Relaxed crystal structures

Zr12Zn12P (F-43m), no spin, relaxed in r2SCAN:
{"group": "F-43m", "cell": {"a": 12.188}, "sites": [["P", "4a", 0, 0, 0], ["Zr", "24f", 0.2067, 0, 0], ["Zr", "24g", 0.055, 0.25, 0.25], ["Zn", "16e", 0.6255, 0.6255, 0.6255], ["Zn", "16e", 0.832, 0.832, 0.832], ["Zn", "16e", 0.419, 0.419, 0.419]]}

Zr12Zn12O (F-43m), no spin, relaxed in r2SCAN:
{"group": "F-43m", "cell": {"a": 12.021}, "sites": [["O", "4a", 0, 0, 0], ["Zr", "24f", 0.1926, 0, 0], ["Zr", "24g", 0.0526, 0.25, 0.25], ["Zn", "16e", 0.6245, 0.6245, 0.6245], ["Zn", "16e", 0.8305, 0.8305, 0.8305], ["Zn", "16e", 0.4186, 0.4186, 0.4186]]}

Zr12Zn12F (F-43m), no spin, relaxed in r2SCAN:
{"group": "F-43m", "cell": {"a": 12.055}, "sites": [["F", "4a", 0, 0, 0], ["Zr", "24f", 0.2001, 0, 0], ["Zr", "24g", 0.0531, 0.25, 0.25], ["Zn", "16e", 0.625, 0.625, 0.625], ["Zn", "16e", 0.8317, 0.8317, 0.8317], ["Zn", "16e", 0.4187, 0.4187, 0.4187]]}
